Relaxed structures from a DFT study of Si2H6 adsorbed on α-quartz SiO2(0001) with 9.7 geminal silanols per nm²

They can include metastable forms and reference structures, such as a clean host or a free molecule. Learned potentials proposed many of the starting structures, and made any amorphous part.

A slab (H34O84Si37), relaxed in r2SCAN+rVV10 with the first 56 atoms held:
155
Lattice="12.8783 0 0 -6.4392 11.153 0 0 0 30" pbc="T T F"
O 4.898 0.035 5
H 0.004 0.703 5.009
O 0.299 1.628 5
H 8.283 2.296 5.009
O 8.578 3.221 5
H 3.683 3.89 5.009
O 3.978 4.815 5
H -0.916 5.483 5.009
O -0.621 6.408 5
H 7.363 7.076 5.009
O 7.658 8.001 5
H 2.764 8.669 5.009
O 3.058 9.595 5
H -1.836 10.263 5.009
H 6.634 0.006 5.192
H 2.035 1.599 5.192
H 10.314 3.192 5.192
H 5.714 4.786 5.192
H 1.115 6.379 5.192
H -3.485 7.972 5.192
H 4.794 9.565 5.192
O 7.541 0.274 5.441
O 2.942 1.867 5.441
O -1.658 3.46 5.441
O 6.621 5.053 5.441
O 2.022 6.647 5.441
O -2.578 8.24 5.441
O 5.701 9.833 5.441
Si 4.106 0.968 6.098
Si -0.493 2.562 6.098
Si 7.786 4.155 6.098
Si 3.187 5.748 6.098
Si -1.413 7.341 6.098
Si 6.866 8.935 6.098
Si 2.267 10.528 6.098
O 9.677 0.513 6.697
O 5.077 2.107 6.697
O 0.478 3.7 6.697
O 8.757 5.293 6.697
O 4.157 6.887 6.697
O -0.442 8.48 6.697
O -5.042 10.073 6.697
O -0.869 1.538 7.291
O 7.41 3.131 7.291
O 2.81 4.724 7.291
O -1.789 6.317 7.291
O 6.49 7.911 7.291
O 1.891 9.504 7.291
O -2.709 11.097 7.291
Si 10.744 0.739 7.89
Si 6.144 2.333 7.89
Si 1.545 3.926 7.89
Si -3.054 5.519 7.89
Si 5.224 7.113 7.89
Si 0.625 8.706 7.89
Si -3.974 10.299 7.89
O 6.623 0.914 8.482
O 2.016 2.505 8.481
O 10.297 4.099 8.486
O 5.697 5.693 8.486
O 1.097 7.286 8.486
O -3.502 8.879 8.486
O 4.776 10.472 8.485
O 10.066 1.574 9.096
O 5.466 3.167 9.096
O 0.867 4.761 9.096
O 9.146 6.354 9.095
O 4.542 7.946 9.094
O -0.052 9.542 9.095
O -4.651 11.134 9.096
Si 1.748 1.476 9.698
Si 10.028 3.068 9.7
Si 5.428 4.662 9.7
Si 0.829 6.255 9.701
Si -3.772 7.848 9.7
Si 4.502 9.44 9.698
Si -0.089 11.037 9.696
O 4.897 0.099 10.365
O 0.297 1.683 10.376
O 8.576 3.275 10.379
O 3.976 4.869 10.377
O -0.622 6.465 10.378
O 7.653 8.056 10.375
O 3.05 9.648 10.374
O 7.49 0.121 10.819
O 2.893 1.721 10.813
O -1.707 3.305 10.819
O 6.572 4.898 10.818
O 1.972 6.491 10.819
O -2.63 8.084 10.82
O 5.643 9.674 10.819
Si 4.189 1.036 11.477
Si -0.41 2.624 11.486
Si 7.868 4.217 11.487
Si 3.27 5.81 11.487
Si -1.331 7.405 11.488
Si 6.943 8.996 11.483
Si 2.347 10.591 11.486
O 9.861 0.529 11.99
O 5.256 2.127 11.996
O 0.66 3.718 11.992
O 8.938 5.312 11.991
O 4.339 6.904 11.991
O -0.264 8.502 11.994
O -4.873 10.098 11.983
O 3.735 0.194 12.778
O -0.859 1.795 12.799
O 7.417 3.39 12.8
O 2.82 4.981 12.8
O -1.78 6.575 12.8
O 6.5 8.168 12.799
O 1.898 9.763 12.8
Si 10.771 0.887 13.284
Si 6.17 2.482 13.288
Si 1.572 4.074 13.286
Si -3.03 5.669 13.285
Si 5.25 7.262 13.285
Si 0.651 8.854 13.286
Si -3.951 10.445 13.27
O 6.919 1.231 13.991
O 2.314 2.824 13.995
O -2.292 4.42 13.999
O 5.991 6.013 13.997
O 1.396 7.602 13.99
O -3.209 9.188 13.969
O 5.074 10.792 13.996
H 6.5 0.373 14.201
H 1.905 1.959 14.192
H 10.179 3.55 14.185
H 5.582 5.145 14.189
H 0.986 6.737 14.186
H -3.62 8.32 14.161
H 4.665 9.924 14.185
O 1.571 0.18 14.296
H 8.892 1.588 14.285
O 9.846 1.785 14.291
H 4.299 3.173 14.306
O 5.251 3.379 14.301
H -0.305 4.776 14.29
O 0.649 4.971 14.296
H 7.972 6.375 14.291
O 8.926 6.571 14.292
H 3.373 7.965 14.286
O 4.326 8.161 14.293
H -1.225 9.555 14.287
O -0.27 9.744 14.305
H -5.823 11.137 14.29
H 4.258 0.617 15.4
H -4.573 9.131 16.634
Si 3.911 0.43 16.833
H -2.265 8.415 16.755
H 2.863 1.421 17.184
Si -3.254 9.402 17.26
H 5.13 0.719 17.632
H -3.388 9.22 18.729

A slab (H34O84Si37), relaxed in r2SCAN+rVV10 with the first 56 atoms held:
155
Lattice="12.8783 0 0 -6.4392 11.153 0 0 0 30" pbc="T T F"
O 4.898 0.035 5
H 0.004 0.703 5.009
O 0.299 1.628 5
H 8.283 2.296 5.009
O 8.578 3.221 5
H 3.683 3.89 5.009
O 3.978 4.815 5
H -0.916 5.483 5.009
O -0.621 6.408 5
H 7.363 7.076 5.009
O 7.658 8.001 5
H 2.764 8.669 5.009
O 3.058 9.595 5
H -1.836 10.263 5.009
H 6.634 0.006 5.192
H 2.035 1.599 5.192
H 10.314 3.192 5.192
H 5.714 4.786 5.192
H 1.115 6.379 5.192
H -3.485 7.972 5.192
H 4.794 9.565 5.192
O 7.541 0.274 5.441
O 2.942 1.867 5.441
O -1.658 3.46 5.441
O 6.621 5.053 5.441
O 2.022 6.647 5.441
O -2.578 8.24 5.441
O 5.701 9.833 5.441
Si 4.106 0.968 6.098
Si -0.493 2.562 6.098
Si 7.786 4.155 6.098
Si 3.187 5.748 6.098
Si -1.413 7.341 6.098
Si 6.866 8.935 6.098
Si 2.267 10.528 6.098
O 9.677 0.513 6.697
O 5.077 2.107 6.697
O 0.478 3.7 6.697
O 8.757 5.293 6.697
O 4.157 6.887 6.697
O -0.442 8.48 6.697
O -5.042 10.073 6.697
O -0.869 1.538 7.291
O 7.41 3.131 7.291
O 2.81 4.724 7.291
O -1.789 6.317 7.291
O 6.49 7.911 7.291
O 1.891 9.504 7.291
O -2.709 11.097 7.291
Si 10.744 0.739 7.89
Si 6.144 2.333 7.89
Si 1.545 3.926 7.89
Si -3.054 5.519 7.89
Si 5.224 7.113 7.89
Si 0.625 8.706 7.89
Si -3.974 10.299 7.89
O 6.614 0.912 8.485
O 2.024 2.507 8.481
O 10.295 4.098 8.482
O 5.696 5.694 8.486
O 1.097 7.286 8.486
O -3.502 8.879 8.486
O 4.778 10.473 8.486
O 10.066 1.574 9.096
O 5.466 3.168 9.096
O 0.867 4.76 9.096
O 9.146 6.354 9.096
O 4.545 7.948 9.095
O -0.057 9.54 9.094
O -4.651 11.135 9.095
Si 1.751 1.478 9.696
Si 10.027 3.069 9.698
Si 5.428 4.662 9.7
Si 0.828 6.254 9.7
Si -3.771 7.848 9.7
Si 4.506 9.441 9.7
Si -0.098 11.033 9.698
O 4.889 0.088 10.374
O 0.297 1.693 10.363
O 8.575 3.276 10.375
O 3.976 4.869 10.379
O -0.624 6.461 10.377
O 7.656 8.059 10.378
O 3.053 9.649 10.374
O 7.482 0.114 10.819
O 2.89 1.714 10.819
O -1.708 3.313 10.813
O 6.571 4.898 10.819
O 1.971 6.491 10.819
O -2.627 8.084 10.819
O 5.648 9.677 10.82
Si 4.187 1.03 11.486
Si -0.41 2.629 11.476
Si 7.869 4.217 11.486
Si 3.268 5.81 11.487
Si -1.33 7.403 11.486
Si 6.947 8.998 11.488
Si 2.342 10.589 11.482
O 9.844 0.54 11.982
O 5.261 2.121 11.989
O 0.657 3.719 11.996
O 8.939 5.311 11.992
O 4.337 6.906 11.992
O -0.26 8.498 11.991
O -4.865 10.096 11.995
O 3.737 0.203 12.8
O -0.863 1.785 12.776
O 7.42 3.388 12.798
O 2.818 4.983 12.801
O -1.78 6.575 12.8
O 6.499 8.167 12.8
O 1.9 9.761 12.798
Si 10.768 0.885 13.268
Si 6.171 2.481 13.284
Si 1.57 4.075 13.288
Si -3.028 5.667 13.285
Si 5.249 7.262 13.285
Si 0.65 8.855 13.285
Si -3.949 10.447 13.287
O 6.912 1.232 13.997
O 2.318 2.825 13.993
O -2.284 4.417 13.995
O 5.987 6.012 13.998
O 1.391 7.606 13.997
O -3.204 9.195 13.99
O 5.069 10.778 13.965
H 6.503 0.364 14.187
H 1.9 1.966 14.202
H 10.186 3.551 14.192
H 5.579 5.143 14.184
H 0.982 6.739 14.188
H -3.614 8.33 14.186
H 4.657 9.912 14.159
O 1.57 0.185 14.306
H 8.898 1.579 14.293
O 9.852 1.773 14.295
H 4.291 3.182 14.284
O 5.245 3.379 14.29
H -0.302 4.766 14.305
O 0.65 4.973 14.3
H 7.973 6.368 14.291
O 8.927 6.563 14.296
H 3.373 7.966 14.292
O 4.326 8.163 14.293
H -1.227 9.557 14.285
O -0.274 9.754 14.292
H -5.825 11.15 14.288
H -0.343 2.212 15.409
H 3.71 10.71 16.625
Si -0.695 2.017 16.839
H 6.019 10.003 16.751
H 11.129 3.002 17.191
Si 5.025 10.984 17.256
H 0.519 2.308 17.643
H 4.888 10.798 18.724

A slab (H34O84Si37), relaxed in r2SCAN+rVV10 with the first 56 atoms held:
155
Lattice="12.8783 0 0 -6.4392 11.153 0 0 0 30" pbc="T T F"
O 4.898 0.035 5
H 0.004 0.703 5.009
O 0.299 1.628 5
H 8.283 2.296 5.009
O 8.578 3.221 5
H 3.683 3.89 5.009
O 3.978 4.815 5
H -0.916 5.483 5.009
O -0.621 6.408 5
H 7.363 7.076 5.009
O 7.658 8.001 5
H 2.764 8.669 5.009
O 3.058 9.595 5
H -1.836 10.263 5.009
H 6.634 0.006 5.192
H 2.035 1.599 5.192
H 10.314 3.192 5.192
H 5.714 4.786 5.192
H 1.115 6.379 5.192
H -3.485 7.972 5.192
H 4.794 9.565 5.192
O 7.541 0.274 5.441
O 2.942 1.867 5.441
O -1.658 3.46 5.441
O 6.621 5.053 5.441
O 2.022 6.647 5.441
O -2.578 8.24 5.441
O 5.701 9.833 5.441
Si 4.106 0.968 6.098
Si -0.493 2.562 6.098
Si 7.786 4.155 6.098
Si 3.187 5.748 6.098
Si -1.413 7.341 6.098
Si 6.866 8.935 6.098
Si 2.267 10.528 6.098
O 9.677 0.513 6.697
O 5.077 2.107 6.697
O 0.478 3.7 6.697
O 8.757 5.293 6.697
O 4.157 6.887 6.697
O -0.442 8.48 6.697
O -5.042 10.073 6.697
O -0.869 1.538 7.291
O 7.41 3.131 7.291
O 2.81 4.724 7.291
O -1.789 6.317 7.291
O 6.49 7.911 7.291
O 1.891 9.504 7.291
O -2.709 11.097 7.291
Si 10.744 0.739 7.89
Si 6.144 2.333 7.89
Si 1.545 3.926 7.89
Si -3.054 5.519 7.89
Si 5.224 7.113 7.89
Si 0.625 8.706 7.89
Si -3.974 10.299 7.89
O 6.622 0.914 8.483
O 2.017 2.506 8.484
O 10.296 4.099 8.484
O 5.697 5.693 8.486
O 1.097 7.286 8.485
O -3.503 8.879 8.487
O 4.777 10.473 8.487
O 10.063 1.573 9.094
O 5.466 3.167 9.096
O 0.866 4.761 9.095
O 9.146 6.354 9.095
O 4.544 7.947 9.095
O -0.052 9.542 9.095
O -4.653 11.134 9.095
Si 1.747 1.476 9.699
Si 10.023 3.067 9.697
Si 5.426 4.662 9.7
Si 0.827 6.255 9.7
Si -3.773 7.847 9.7
Si 4.504 9.441 9.7
Si -0.089 11.037 9.697
O 4.896 0.097 10.366
O 0.295 1.685 10.374
O 8.57 3.275 10.372
O 3.974 4.869 10.375
O -0.624 6.466 10.377
O 7.652 8.054 10.375
O 3.052 9.648 10.376
O 7.489 0.119 10.82
O 2.89 1.715 10.817
O -1.715 3.303 10.818
O 6.568 4.898 10.82
O 1.97 6.492 10.819
O -2.632 8.084 10.821
O 5.645 9.674 10.821
Si 4.187 1.029 11.481
Si -0.414 2.626 11.482
Si 7.867 4.216 11.484
Si 3.268 5.81 11.485
Si -1.333 7.405 11.488
Si 6.943 8.993 11.486
Si 2.347 10.589 11.487
O 9.859 0.528 11.991
O 5.254 2.12 11.999
O 0.65 3.729 11.981
O 8.939 5.308 11.989
O 4.337 6.904 11.991
O -0.268 8.502 11.996
O -4.87 10.089 11.993
O 3.736 0.183 12.78
O -0.859 1.796 12.796
O 7.418 3.386 12.796
O 2.818 4.981 12.797
O -1.781 6.572 12.799
O 6.497 8.163 12.8
O 1.896 9.76 12.8
Si 10.772 0.888 13.283
Si 6.171 2.479 13.287
Si 1.569 4.069 13.274
Si -3.029 5.665 13.284
Si 5.247 7.259 13.286
Si 0.647 8.855 13.288
Si -3.95 10.44 13.282
O 6.92 1.233 13.998
O 2.315 2.801 13.95
O -2.288 4.415 13.995
O 5.987 6.009 13.998
O 1.391 7.6 13.99
O -3.215 9.19 13.997
O 5.077 10.792 13.993
H 1.899 1.934 14.137
H 6.502 0.375 14.209
H 10.18 3.547 14.185
H 5.579 5.141 14.189
H 0.981 6.736 14.188
H -3.624 8.322 14.186
H 4.667 9.925 14.185
O 1.568 0.19 14.293
H 8.894 1.587 14.287
O 9.848 1.784 14.293
H 4.295 3.187 14.275
O 5.249 3.38 14.297
H -0.3 4.754 14.301
O 0.654 4.95 14.304
H 7.969 6.364 14.284
O 8.923 6.56 14.292
H 3.371 7.963 14.289
O 4.325 8.159 14.294
H -1.224 9.562 14.303
O -0.269 9.748 14.307
H -5.826 11.149 14.286
H 4.23 0.779 15.367
H 1.183 2.493 16.693
H 3.078 3.999 16.678
Si 3.972 0.941 16.82
Si 2.538 2.738 17.248
H -3.052 10.829 17.331
H 5.279 1.169 17.489
H 2.419 2.904 18.72
